Relaxed surfaces of Tl2MgF8 (C2/m)

Miller indices refer to the conventional cell with roughly a = 9.2 Å, b = 7.0 Å, c = 5.0 Å, beta = 106.8°. A slab's termination, or an adsorbate's site, needn't be the most stable one. Unless it was free, the lattice is the bulk crystal's, which may come from another functional.

A (11-1) slab (24 F, 3 Mg and 6 Tl atoms), relaxed in r2SCAN+rVV10:
33
Lattice="5.705 0 0 0.4362 6.4598 0 0 0 24.9424" pbc="T T F"
F 3.748 2.045 6.906
F 0.836 1.956 7.488
Tl 2.535 0.784 8.017
F 1.944 5.408 7.979
F 4.992 4.502 8.142
Mg 4.933 2.596 8.385
F 4.645 0.642 8.893
F 3.076 2.563 9.524
Tl 0.493 5.35 9.739
F 1.691 0.419 10.029
F 0.291 3.015 9.983
F 4.422 5.196 10.844
Tl 1.8 2.243 11.374
F 1.821 4.592 11.357
F 5.648 0.845 11.727
F 3.672 3.037 12.401
F 2.797 0.59 12.542
Mg 3.453 5.043 12.471
F 0.821 2.782 13.216
Tl 4.669 1.384 13.569
F 5.084 5.494 13.586
F 2.483 4.89 14.098
F 4.778 3.208 14.913
F 0.473 0.611 14.96
Tl 0.707 4.736 15.204
F 3.393 1.063 15.418
F 1.824 2.985 16.05
Mg 1.536 1.03 16.557
F 1.913 5.584 16.801
Tl 3.934 2.842 16.925
F 4.961 4.679 16.963
F 5.633 1.67 17.454
F 2.721 1.581 18.036

A (11-1) slab (40 F, 5 Mg and 10 Tl atoms), relaxed in r2SCAN+rVV10:
55
Lattice="5.705 0 0 0.4362 6.4598 0 0 0 32.5833" pbc="T T F"
F 3.695 1.985 6.955
F 0.733 1.871 7.486
F 1.983 5.319 7.966
Tl 2.447 0.778 8.079
F 4.949 4.362 8.139
Mg 4.873 2.47 8.465
F 4.54 0.512 8.946
F 3.083 2.509 9.575
Tl 0.504 5.222 9.636
F 1.466 0.45 10.012
F 0.3 2.904 10.026
F 4.718 5.013 11.079
F 1.968 4.548 11.193
Tl 1.822 2.325 11.504
F 3.136 0.719 12.091
F 0.211 0.954 12.114
Mg 3.439 5.225 12.468
F 3.514 3.229 12.723
F 0.63 3.088 13.449
F 2.022 5.421 13.727
Tl 4.683 1.585 13.754
F 4.827 5.659 13.831
F 2.81 1.34 14.628
Tl 0.648 4.752 15.153
F 0.205 0.705 15.354
F 4.605 3.366 15.489
F 1.675 3.113 16.233
Mg 1.89 1.105 16.292
F 2.541 5.556 16.351
F 5.316 5.303 17.094
F 3.575 1.504 17.229
Tl 3.569 3.917 17.431
F 0.97 0.87 17.956
Tl 4.802 0.624 18.83
F 5.094 3.01 18.752
F 2.194 3.249 18.856
F 3.586 5.581 19.135
F 0.702 5.441 19.86
Mg 0.777 3.445 20.116
F 3.57 1.255 20.469
F 0.644 1.49 20.492
Tl 2.394 6.344 21.08
F 2.248 4.121 21.39
F 5.204 3.657 21.504
F 2.314 1.76 22.571
F 3.916 5.765 22.557
Tl 3.712 3.447 22.947
F 1.133 6.161 23.009
F 4.945 1.697 23.638
Mg 5.048 6.199 24.119
F 4.972 4.307 24.444
Tl 1.333 1.432 24.505
F 2.233 3.35 24.618
F 3.047 0.339 25.097
F 0.085 0.224 25.629

A (221) slab (64 F, 8 Mg and 16 Tl atoms), relaxed in r2SCAN+rVV10:
88
Lattice="5.705 0 0 1.8901 11.5146 0 0 0 33.4233" pbc="T T F"
F 2.325 0.469 7.285
F 5.295 2.401 8.601
Tl 1.034 0.858 8.742
F 2.512 4.669 8.777
F 5.303 5.082 9.049
F 2.985 7.319 9.194
Mg 4.035 3.644 9.287
F 7.055 11.091 9.298
F 5.894 7.921 9.511
F 2.625 2.21 9.637
Tl 1.316 6.053 9.853
Tl 4.234 7.993 10.856
F 1.102 0.608 11.013
F 2.693 9.429 11.012
F 4.034 3.712 11.239
Mg 7.118 10.851 11.257
F 1.212 3.904 11.41
F 4.19 0.975 11.498
F 5.496 6.234 11.52
F 2.623 6.482 11.615
F 5.502 9.754 11.631
Tl 2.469 2.072 11.959
Tl 5.366 4.198 12.963
F 3.973 8.196 13.132
F 7.297 10.882 13.267
F 0.807 2.257 13.382
F 6.878 8.163 13.364
F 2.485 0.066 13.585
Mg 2.57 6.845 13.554
F 3.626 2.837 13.682
F 4.004 5.573 13.75
F 1.163 5.501 13.894
Tl 5.482 9.603 13.963
Tl 0.819 0.144 15.043
F 5.336 3.933 15.36
F 3.865 9.791 15.429
F 4.866 1.299 15.519
F 2.523 7.057 15.504
Mg 3.722 2.827 15.7
F 5.424 7.405 15.742
F 6.674 10.179 15.72
F 2.546 4.312 15.814
F 2.15 1.619 16.019
Tl 6.598 5.524 16.202
Tl 3.831 7.556 17.221
F 2.574 11.461 17.405
F 2.179 8.768 17.609
F 3.755 2.901 17.704
F 5.005 5.675 17.682
Mg 6.708 10.253 17.724
F 3.673 0.266 17.905
F 2.201 6.023 17.919
F 0.86 3.289 17.995
F 5.093 9.147 18.064
Tl 2.015 1.422 18.381
Tl 4.947 3.477 19.46
F 3.561 7.579 19.529
F 6.425 7.507 19.674
F 6.803 10.243 19.741
F 0.349 1.5 19.838
Mg 2.154 6.235 19.869
F 3.917 10.823 20.042
F 3.551 4.917 20.06
F 3.132 2.198 20.156
F 6.456 4.884 20.291
Tl 5.063 8.882 20.46
Tl 2.255 11.008 21.464
F 4.927 3.326 21.792
F 2.101 6.598 21.808
F 4.349 0.59 21.926
F 4.934 6.846 21.903
F 3.513 9.176 22.013
Mg 3.311 2.229 22.166
F 6.395 9.368 22.184
F 1.732 0.958 22.411
F 2.031 3.651 22.411
Tl 6.196 5.087 22.567
Tl 3.408 7.027 23.57
F 2.099 10.87 23.786
F 4.535 5.16 23.912
F 3.374 1.989 24.125
Mg 6.394 9.436 24.136
F 1.739 5.761 24.229
F 5.126 7.998 24.374
F 2.212 8.411 24.646
Tl 1.801 0.708 24.681
F 5.134 10.68 24.822
F 0.509 1.097 26.138
